Relaxed surfaces of SrLa3Mn4Sn4 (P4/nmm)

Miller indices refer to the conventional cell with roughly a = 4.5 Å, c = 31.3 Å. A slab's termination, or an adsorbate's site, needn't be the most stable one. Unless it was free, the lattice is the bulk crystal's, which may come from another functional.

A (001) slab (6 La, 8 Mn, 8 Sn and 2 Sr atoms), relaxed in r2SCAN:
24
Lattice="4.5349 0 0 0 4.5349 0 0 0 44.2704" pbc="T T F"
Sr 3.401 3.401 7.852
Sn 1.134 1.134 8.767
Mn 3.401 1.134 10.439
Mn 1.134 3.401 10.439
Sn 3.401 3.401 12.13
La 1.134 1.134 13.099
La 3.401 3.401 15.557
Sn 1.134 1.134 16.536
Mn 3.401 1.134 18.232
Mn 1.134 3.401 18.232
Sn 3.401 3.401 19.926
La 1.134 1.134 20.909
La 3.401 3.401 23.361
Sn 1.134 1.134 24.345
Mn 3.401 1.134 26.039
Mn 1.134 3.401 26.039
Sn 3.401 3.401 27.734
La 1.134 1.134 28.713
La 3.401 3.401 31.172
Sn 1.134 1.134 32.14
Mn 3.401 1.134 33.832
Mn 1.134 3.401 33.832
Sn 3.401 3.401 35.504
Sr 1.134 1.134 36.419
